Relaxed structures from a DFT study of these cases:
- the reaction Hf(SCH3)* + F* + CH3SH(g) → Hf(SCH3)2* + HF(g) at a top Hf atom (originally bonded to 6 F) on HfF4(100)
- the reaction Hf(SCH3)2* + 2 F* → Hf vacancy + HfF2(SCH3)2(g) at a top Hf atom (originally bonded to 6 F) on HfF4(100)
- the reaction Hf* + 4 F* → Hf vacancy + HfF4(g) at a top Hf atom (originally bonded to 6 F) on HfF4(100)
- the reaction Hf* + 4 F* + 2 CH3SH(g) → Hf vacancy + HfF2(SCH3)2(g) + 2 HF(g) at a top Hf atom (originally bonded to 6 F) on HfF4(100)
- the etch reaction HfF4(s) + 2 CH3SH(g) → HfF2(SCH3)2(g) + 2 HF(g) of bulk HfF4 (C2/c)
- a top Hf atom (originally bonded to 6 F) carrying 1 SCH3 (the surface has 1 F fewer) on HfF4(100)
- a top Hf atom (originally bonded to 6 F) carrying 2 SCH3 (the surface has 2 F fewer) on HfF4(100)

They can include metastable forms and reference structures, such as a clean host or a free molecule. Learned potentials proposed many of the starting structures, and made any amorphous part.

A slab (C2F126H6Hf32S2), relaxed in r2SCAN+rVV10 with the first 54 atoms held:
168
Lattice="12.5099 0 0 -3.1301 12.1119 0 0 0 32.5" pbc="T T F"
F 6.862 3.337 6
F -0.847 4.198 6.009
F -0.958 9.393 6
F 3.844 10.254 6.009
F 12.185 1.041 6.611
F 3.534 3.062 6.595
F 4.365 7.097 6.611
F 8.224 9.118 6.595
F 9.27 5.714 6.898
F 1.45 11.769 6.898
F 7.005 0.626 7.086
F -0.815 6.682 7.086
F 9.272 3.13 7.294
F 1.452 9.186 7.294
Hf 7.364 2.529 7.61
Hf 10.753 4.718 7.566
Hf -0.456 8.585 7.61
Hf 2.933 10.774 7.566
F 1.586 2.205 8.095
F 6.276 8.261 8.095
F 4.196 5.037 8.199
F 8.885 11.093 8.199
F 5.468 2.561 8.308
F 10.158 8.617 8.308
F 11.482 2.902 8.389
F 3.661 8.958 8.389
Hf -0.117 1.059 8.47
Hf 3.429 3.119 8.461
Hf 4.573 7.115 8.47
Hf 8.118 9.175 8.461
F 7.421 4.031 8.985
F -0.319 5.206 9.028
F -0.399 10.087 8.985
F 4.371 11.262 9.028
F 1.973 4.347 9.243
F 6.662 10.404 9.243
F 10.512 0.708 9.254
F 3.602 1.217 9.28
F 8.157 1.512 9.276
F 6.129 6.044 9.302
F 2.691 6.764 9.254
F 8.292 7.274 9.28
F 0.337 7.568 9.277
F -1.691 12.1 9.302
F 9.638 5.04 9.384
F 1.818 11.096 9.384
F 0.243 1.979 10.409
F 4.248 3.604 10.396
Hf 7.881 5.522 10.368
Hf 1.084 5.927 10.354
F 4.932 8.034 10.41
F 8.938 9.661 10.396
Hf 0.06 11.578 10.368
Hf 5.774 11.983 10.354
F 7.157 0.312 11.417
F 6.288 4.601 11.419
F 2.779 5.4 11.412
F -0.673 6.359 11.398
F -1.538 10.652 11.408
F 7.47 11.459 11.415
F 4.67 0.397 11.499
F 2.286 0.914 11.52
F 9.427 1.512 11.525
F 8.661 3.915 11.468
F 0.609 4.204 11.456
F 9.346 6.447 11.509
F 6.977 6.981 11.518
F 1.626 7.575 11.507
F 0.84 9.982 11.478
F 5.302 10.262 11.46
Hf 0.912 2.269 12.332
F 2.78 3.077 12.347
Hf 4.385 4.427 12.31
F 4.689 6.447 12.342
Hf 5.606 8.328 12.334
Hf 9.076 10.483 12.308
F 0.001 0.389 12.352
F 7.472 9.143 12.363
F 5.164 2.573 12.749
F 11.417 2.575 12.71
F 3.612 8.638 12.71
F 9.849 8.628 12.737
Hf 5.961 0.708 13.114
F 7.549 2.07 13.124
Hf 9.424 2.876 13.135
F 10.333 4.758 13.083
Hf 10.653 6.772 13.106
F -0.269 8.128 13.052
Hf 1.618 8.917 13.13
F 2.507 10.809 13.085
F 0.891 3.593 13.937
F 5.682 4.779 13.94
F -0.201 5.782 13.901
F -2.102 10.807 13.916
F 4.477 11.824 13.933
F 4.006 0.498 13.969
F 9.74 0.985 14.021
F 1.618 1.214 14.025
F 8.082 4.209 14.021
F 3.162 4.889 13.951
F 8.725 6.592 14.021
F 1.908 7.04 14.003
F 6.289 7.271 14.03
F 5.611 9.663 13.956
F 7.879 10.968 13.979
F 0.278 10.191 14.07
F 6.048 1.421 15.048
F -1.687 7.511 15.024
F 10.163 3.211 15.06
Hf 1.424 5.258 15.056
Hf 7.141 5.705 15.109
F 2.419 9.242 15.052
Hf 6.13 11.33 15.077
Hf -0.66 11.734 15.081
F 8.292 0.787 16.131
F 2.305 3.677 16.072
F -0.198 4.446 16.123
F 7.062 9.805 16.12
F -2.446 12.105 16.124
F 6.736 3.902 16.166
F 8.873 5.242 16.241
F 5.417 6.018 16.249
F 0.519 6.813 16.159
F -1.067 10.01 16.237
F 4.55 10.483 16.178
F 1.117 11.278 16.183
F 2.828 6.092 16.302
F 10.576 0.106 16.43
F 2.833 1.158 16.406
F 7.489 7.302 16.379
Hf 6.871 2.018 16.978
Hf 10.447 4.139 16.985
Hf -0.899 8.072 16.969
F 9.605 8.468 17.035
Hf 2.664 10.179 16.974
F 4.855 2.434 17.113
F 11.543 2.339 17.15
F 3.739 8.349 17.231
F 1.005 8.956 17.222
F 8.794 2.902 17.258
F 10.892 6.143 17.34
F 6.206 0.077 17.353
Hf 12.021 0.489 17.804
Hf 2.872 2.645 17.872
Hf 4.092 6.472 17.881
Hf 7.702 8.745 17.905
F 8.811 10.632 18.081
F 3.914 4.484 18.17
F 1.307 1.175 18.376
F 1.428 3.738 18.502
F 6.275 9.826 18.584
F 6.861 2.196 18.845
F -0.919 8.242 18.833
F 2.694 10.123 18.849
F 10.531 4.067 18.856
S 6.347 6.726 18.968
F 11.114 0.764 19.422
F 3.598 2.036 19.501
F 8.637 8.45 19.526
S 2.707 6.94 19.768
H 1.72 4.907 20.586
H 3.49 4.808 20.704
C 6.161 7.266 20.7
H 5.679 8.239 20.726
C 2.625 5.455 20.832
H 7.163 7.319 21.119
H 5.561 6.529 21.226
H 2.579 5.806 21.86

A slab (C2F126H6Hf32S2), relaxed in r2SCAN+rVV10 with the first 54 atoms held:
168
Lattice="12.5099 0 0 -3.1301 12.1119 0 0 0 32.5" pbc="T T F"
F 6.862 3.337 6
F -0.847 4.198 6.009
F -0.958 9.393 6
F 3.844 10.254 6.009
F 12.185 1.041 6.611
F 3.534 3.062 6.595
F 4.365 7.097 6.611
F 8.224 9.118 6.595
F 9.27 5.714 6.898
F 1.45 11.769 6.898
F 7.005 0.626 7.086
F -0.815 6.682 7.086
F 9.272 3.13 7.294
F 1.452 9.186 7.294
Hf 7.364 2.529 7.61
Hf 10.753 4.718 7.566
Hf -0.456 8.585 7.61
Hf 2.933 10.774 7.566
F 1.586 2.205 8.095
F 6.276 8.261 8.095
F 4.196 5.037 8.199
F 8.885 11.093 8.199
F 5.468 2.561 8.308
F 10.158 8.617 8.308
F 11.482 2.902 8.389
F 3.661 8.958 8.389
Hf -0.117 1.059 8.47
Hf 3.429 3.119 8.461
Hf 4.573 7.115 8.47
Hf 8.118 9.175 8.461
F 7.421 4.031 8.985
F -0.319 5.206 9.028
F -0.399 10.087 8.985
F 4.371 11.262 9.028
F 1.973 4.347 9.243
F 6.662 10.404 9.243
F 10.512 0.708 9.254
F 3.602 1.217 9.28
F 8.157 1.512 9.276
F 6.129 6.044 9.302
F 2.691 6.764 9.254
F 8.292 7.274 9.28
F 0.337 7.568 9.277
F -1.691 12.1 9.302
F 9.638 5.04 9.384
F 1.818 11.096 9.384
F 0.243 1.979 10.409
F 4.248 3.604 10.396
Hf 7.881 5.522 10.368
Hf 1.084 5.927 10.354
F 4.932 8.034 10.41
F 8.938 9.661 10.396
Hf 0.06 11.578 10.368
Hf 5.774 11.983 10.354
F 7.152 0.306 11.408
F 6.286 4.601 11.417
F 2.774 5.4 11.418
F -0.667 6.37 11.411
F -1.533 10.649 11.412
F 7.473 11.458 11.413
F 4.664 0.388 11.51
F 2.285 0.911 11.526
F 9.434 1.509 11.524
F 8.659 3.914 11.462
F 0.605 4.203 11.452
F 9.35 6.453 11.505
F 6.978 6.982 11.512
F 1.618 7.578 11.505
F 0.847 9.976 11.466
F 5.302 10.261 11.453
F 0.003 0.393 12.349
Hf 0.912 2.271 12.335
F 2.781 3.073 12.344
Hf 4.383 4.424 12.311
F 4.688 6.443 12.344
Hf 5.608 8.323 12.332
Hf 9.081 10.486 12.31
F 7.476 9.143 12.361
F 5.167 2.568 12.743
F 11.42 2.574 12.719
F 3.608 8.633 12.709
F 9.853 8.635 12.748
Hf 5.971 0.708 13.112
F 7.552 2.066 13.094
Hf 9.423 2.876 13.129
F 10.33 4.754 13.069
Hf 10.639 6.772 13.117
F -0.271 8.132 13.099
Hf 1.613 8.921 13.123
F 2.52 10.809 13.092
F 0.899 3.612 13.93
F 5.676 4.762 13.934
F -0.222 5.788 13.915
F 5.605 9.662 13.932
F -2.111 10.836 13.933
F 4.497 11.828 13.923
F 4.03 0.537 13.998
F 9.743 0.99 14.034
F 1.61 1.219 14.046
F 8.069 4.186 14.025
F 3.163 4.873 13.963
F 8.718 6.562 14.009
F 1.916 7.022 13.978
F 6.304 7.266 14.02
F 0.278 10.25 14.013
F 7.879 10.976 13.968
F 6.109 1.411 15.048
F -1.743 7.509 15.047
F 10.152 3.219 15.05
Hf 1.419 5.285 15.053
Hf 7.122 5.687 15.115
F 2.353 9.222 15.051
Hf 6.133 11.311 15.066
Hf -0.632 11.747 15.091
F 7.059 9.746 16.039
F 2.273 3.664 16.077
F -0.215 4.435 16.096
F 0.5 6.845 16.13
F 4.544 10.424 16.14
F 8.351 0.749 16.158
F 6.709 3.851 16.181
F 5.418 6.046 16.199
F -1.052 9.973 16.184
F 1.125 11.269 16.2
F -2.382 12.049 16.224
F 8.844 5.194 16.251
F 2.844 6.067 16.305
F 2.831 1.179 16.419
F 7.563 7.263 16.371
F 10.614 0.027 16.451
Hf 6.927 1.968 16.984
Hf 10.447 4.136 16.968
Hf -0.936 8.07 16.983
Hf 2.665 10.126 16.992
F 4.885 2.198 17.134
F 11.449 2.288 17.087
F 9.57 8.518 17.136
F 3.618 8.28 17.211
F 6.28 0.016 17.349
F 8.807 2.887 17.287
F 10.859 6.139 17.318
F 0.963 8.961 17.273
Hf 12.049 0.505 17.805
Hf 3.034 2.773 17.824
F 4.472 4.386 17.92
Hf 4.12 6.412 17.932
Hf 7.573 8.745 17.862
F 1.216 1.619 18.245
F 8.768 10.633 18.159
F 5.932 7.383 18.254
F 6.264 9.994 18.491
S 1.782 4.884 18.657
F 10.629 4.039 18.837
F 6.876 2.162 18.85
F -0.933 8.189 18.856
F 2.708 10.109 18.869
F 11.315 0.82 19.502
F 8.267 8.066 19.478
F 3.459 2.179 19.553
S 3.694 6.919 20.235
H 4.824 9.065 20.242
C 1.442 4.611 20.424
H 0.651 3.867 20.495
H 1.101 5.555 20.841
H 5.892 7.765 20.835
C 4.881 8.164 20.846
H 2.338 4.278 20.94
H 4.59 8.391 21.869

A slab (C2F126H6Hf32S2), relaxed in r2SCAN+rVV10 with the first 54 atoms held:
168
Lattice="12.5099 0 0 -3.1301 12.1119 0 0 0 32.5" pbc="T T F"
F 6.862 3.337 6
F -0.847 4.198 6.009
F -0.958 9.393 6
F 3.844 10.254 6.009
F 12.185 1.041 6.611
F 3.534 3.062 6.595
F 4.365 7.097 6.611
F 8.224 9.118 6.595
F 9.27 5.714 6.898
F 1.45 11.769 6.898
F 7.005 0.626 7.086
F -0.815 6.682 7.086
F 9.272 3.13 7.294
F 1.452 9.186 7.294
Hf 7.364 2.529 7.61
Hf 10.753 4.718 7.566
Hf -0.456 8.585 7.61
Hf 2.933 10.774 7.566
F 1.586 2.205 8.095
F 6.276 8.261 8.095
F 4.196 5.037 8.199
F 8.885 11.093 8.199
F 5.468 2.561 8.308
F 10.158 8.617 8.308
F 11.482 2.902 8.389
F 3.661 8.958 8.389
Hf -0.117 1.059 8.47
Hf 3.429 3.119 8.461
Hf 4.573 7.115 8.47
Hf 8.118 9.175 8.461
F 7.421 4.031 8.985
F -0.319 5.206 9.028
F -0.399 10.087 8.985
F 4.371 11.262 9.028
F 1.973 4.347 9.243
F 6.662 10.404 9.243
F 10.512 0.708 9.254
F 3.602 1.217 9.28
F 8.157 1.512 9.276
F 6.129 6.044 9.302
F 2.691 6.764 9.254
F 8.292 7.274 9.28
F 0.337 7.568 9.277
F -1.691 12.1 9.302
F 9.638 5.04 9.384
F 1.818 11.096 9.384
F 0.243 1.979 10.409
F 4.248 3.604 10.396
Hf 7.881 5.522 10.368
Hf 1.084 5.927 10.354
F 4.932 8.034 10.41
F 8.938 9.661 10.396
Hf 0.06 11.578 10.368
Hf 5.774 11.983 10.354
F 7.154 0.304 11.413
F 6.286 4.602 11.42
F 2.779 5.402 11.413
F -0.67 6.36 11.403
F -1.536 10.651 11.408
F 7.469 11.458 11.415
F 4.668 0.394 11.5
F 2.287 0.915 11.519
F 9.429 1.512 11.522
F 8.657 3.918 11.471
F 0.609 4.205 11.454
F 9.348 6.449 11.508
F 6.977 6.981 11.517
F 1.625 7.578 11.505
F 0.842 9.982 11.479
F 5.303 10.26 11.459
F 0.001 0.388 12.35
Hf 0.911 2.269 12.331
F 2.779 3.079 12.346
Hf 4.386 4.427 12.312
F 4.689 6.448 12.345
Hf 5.607 8.327 12.335
Hf 9.075 10.482 12.307
F 7.474 9.142 12.363
F 5.162 2.573 12.744
F 11.416 2.575 12.705
F 3.613 8.638 12.713
F 9.85 8.627 12.737
Hf 5.963 0.709 13.11
F 7.549 2.07 13.099
Hf 9.424 2.877 13.137
F 10.328 4.758 13.079
Hf 10.651 6.77 13.111
F -0.268 8.124 13.063
Hf 1.617 8.914 13.129
F 2.507 10.807 13.096
F 0.89 3.595 13.935
F 5.686 4.782 13.945
F -0.21 5.779 13.912
F -2.105 10.803 13.914
F 4.477 11.825 13.935
F 4.01 0.502 13.975
F 9.736 0.989 14.022
F 1.615 1.212 14.022
F 8.08 4.191 14.049
F 3.168 4.885 13.955
F 8.718 6.583 14.017
F 1.911 7.031 13.991
F 6.292 7.275 14.032
F 5.613 9.664 13.955
F 7.878 10.968 13.978
F 0.278 10.194 14.062
F 6.066 1.447 15.028
F -1.703 7.511 15.033
F 10.187 3.216 15.053
Hf 1.429 5.257 15.059
Hf 7.137 5.71 15.12
F 2.411 9.226 15.062
Hf 6.131 11.328 15.079
Hf -0.665 11.732 15.076
F 8.297 0.775 16.133
F 2.303 3.677 16.069
F -0.185 4.457 16.135
F 0.519 6.833 16.143
F 7.061 9.807 16.13
F -2.449 12.089 16.122
F 6.722 3.934 16.201
F 8.881 5.249 16.24
F -1.061 9.999 16.231
F 4.55 10.458 16.174
F 1.111 11.271 16.178
F 2.82 6.108 16.31
F 5.408 6.065 16.252
F 10.584 0.109 16.418
F 2.823 1.154 16.396
F 7.503 7.305 16.388
Hf 6.876 2.025 16.967
Hf 10.453 4.141 16.981
Hf -0.896 8.068 16.974
Hf 2.661 10.188 16.967
F 11.554 2.342 17.145
F 4.864 2.406 17.088
F 9.614 8.468 17.073
F 8.797 2.903 17.23
F 6.209 0.083 17.307
F 10.901 6.144 17.347
F 3.71 8.36 17.335
F 1.012 8.958 17.252
Hf 12.021 0.493 17.805
Hf 2.883 2.627 17.874
Hf 4.078 6.455 17.907
Hf 7.695 8.748 17.918
F 3.938 4.453 18.102
F 8.798 10.635 18.091
F 1.311 1.146 18.379
F 1.443 3.703 18.514
F 6.26 9.823 18.595
F 6.875 2.177 18.834
F -0.876 8.223 18.847
F 2.663 10.227 18.848
F 10.508 4.058 18.851
S 6.334 6.733 18.974
F 11.084 0.772 19.406
F 3.636 1.963 19.465
F 8.62 8.458 19.547
S 2.704 6.419 19.858
H 1.465 8.456 20.191
H 3.166 8.687 20.644
C 6.158 7.247 20.715
C 2.325 8.003 20.678
H 5.743 8.251 20.759
H 7.155 7.238 21.146
H 5.505 6.535 21.211
H 2.077 7.757 21.707

A slab (C2F126H6Hf32S2), relaxed in r2SCAN+rVV10 with the first 54 atoms held:
168
Lattice="12.5099 0 0 -3.1301 12.1119 0 0 0 32.5" pbc="T T F"
F 6.862 3.337 6
F -0.847 4.198 6.009
F -0.958 9.393 6
F 3.844 10.254 6.009
F 12.185 1.041 6.611
F 3.534 3.062 6.595
F 4.365 7.097 6.611
F 8.224 9.118 6.595
F 9.27 5.714 6.898
F 1.45 11.769 6.898
F 7.005 0.626 7.086
F -0.815 6.682 7.086
F 9.272 3.13 7.294
F 1.452 9.186 7.294
Hf 7.364 2.529 7.61
Hf 10.753 4.718 7.566
Hf -0.456 8.585 7.61
Hf 2.933 10.774 7.566
F 1.586 2.205 8.095
F 6.276 8.261 8.095
F 4.196 5.037 8.199
F 8.885 11.093 8.199
F 5.468 2.561 8.308
F 10.158 8.617 8.308
F 11.482 2.902 8.389
F 3.661 8.958 8.389
Hf -0.117 1.059 8.47
Hf 3.429 3.119 8.461
Hf 4.573 7.115 8.47
Hf 8.118 9.175 8.461
F 7.421 4.031 8.985
F -0.319 5.206 9.028
F -0.399 10.087 8.985
F 4.371 11.262 9.028
F 1.973 4.347 9.243
F 6.662 10.404 9.243
F 10.512 0.708 9.254
F 3.602 1.217 9.28
F 8.157 1.512 9.276
F 6.129 6.044 9.302
F 2.691 6.764 9.254
F 8.292 7.274 9.28
F 0.337 7.568 9.277
F -1.691 12.1 9.302
F 9.638 5.04 9.384
F 1.818 11.096 9.384
F 0.243 1.979 10.409
F 4.248 3.604 10.396
Hf 7.881 5.522 10.368
Hf 1.084 5.927 10.354
F 4.932 8.034 10.41
F 8.938 9.661 10.396
Hf 0.06 11.578 10.368
Hf 5.774 11.983 10.354
F 7.152 0.306 11.409
F 6.287 4.601 11.418
F 2.774 5.401 11.418
F -0.666 6.371 11.411
F -1.533 10.649 11.413
F 7.473 11.458 11.413
F 4.664 0.389 11.51
F 2.285 0.911 11.526
F 9.434 1.509 11.524
F 8.659 3.914 11.463
F 0.605 4.203 11.453
F 9.35 6.453 11.505
F 6.978 6.981 11.513
F 1.618 7.577 11.506
F 0.847 9.976 11.466
F 5.303 10.261 11.454
Hf 0.912 2.271 12.335
F 2.781 3.073 12.345
Hf 4.383 4.424 12.311
F 4.689 6.443 12.344
Hf 5.608 8.323 12.332
Hf 9.08 10.487 12.31
F 0.003 0.393 12.35
F 7.476 9.143 12.362
F 5.167 2.569 12.744
F 11.42 2.574 12.72
F 3.608 8.633 12.71
F 9.852 8.635 12.749
Hf 5.971 0.708 13.112
F 7.552 2.065 13.094
Hf 9.423 2.876 13.129
F 10.329 4.755 13.071
Hf 10.64 6.773 13.116
F -0.271 8.132 13.101
Hf 1.613 8.921 13.123
F 2.521 10.809 13.091
F 0.899 3.611 13.931
F 5.676 4.762 13.935
F -0.221 5.788 13.913
F 5.604 9.662 13.932
F -2.111 10.836 13.934
F 4.495 11.828 13.926
F 4.032 0.538 13.999
F 9.742 0.989 14.034
F 1.611 1.219 14.046
F 8.069 4.184 14.027
F 3.163 4.873 13.963
F 8.717 6.561 14.009
F 1.916 7.022 13.979
F 6.303 7.267 14.02
F 0.279 10.251 14.013
F 7.879 10.976 13.969
F 6.11 1.413 15.048
F -1.744 7.506 15.047
F 10.151 3.217 15.051
Hf 1.42 5.286 15.053
Hf 7.122 5.687 15.115
F 2.354 9.223 15.051
Hf 6.133 11.311 15.067
Hf -0.632 11.747 15.091
F 7.059 9.746 16.04
F 2.272 3.665 16.077
F -0.216 4.435 16.096
F 0.5 6.845 16.13
F 4.545 10.424 16.142
F 8.352 0.749 16.159
F 6.709 3.852 16.183
F 8.845 5.194 16.25
F 5.418 6.046 16.199
F -1.052 9.972 16.182
F 1.124 11.269 16.202
F -2.38 12.048 16.226
F 2.845 6.067 16.304
F 2.832 1.179 16.42
F 7.564 7.262 16.372
F 10.615 0.027 16.451
Hf 6.927 1.969 16.984
Hf 10.447 4.136 16.967
Hf -0.936 8.07 16.982
Hf 2.664 10.126 16.992
F 4.885 2.198 17.136
F 11.449 2.288 17.087
F 9.57 8.519 17.135
F 3.617 8.28 17.214
F 6.28 0.016 17.348
F 8.808 2.888 17.288
F 10.86 6.139 17.319
F 0.963 8.96 17.273
Hf 12.049 0.506 17.805
Hf 3.034 2.773 17.824
F 4.471 4.386 17.92
Hf 4.121 6.412 17.931
Hf 7.574 8.745 17.862
F 1.216 1.619 18.245
F 8.768 10.633 18.16
F 5.933 7.383 18.254
F 6.264 9.992 18.494
S 1.782 4.887 18.654
F 10.632 4.038 18.837
F 6.876 2.16 18.851
F -0.933 8.189 18.855
F 2.706 10.107 18.87
F 11.317 0.82 19.503
F 8.268 8.064 19.477
F 3.457 2.185 19.555
S 3.7 6.913 20.236
H 4.823 9.063 20.253
C 1.432 4.62 20.419
H 0.645 3.872 20.489
H 1.081 5.565 20.828
H 5.9 7.761 20.826
C 4.888 8.157 20.849
H 2.326 4.296 20.944
H 4.604 8.374 21.876
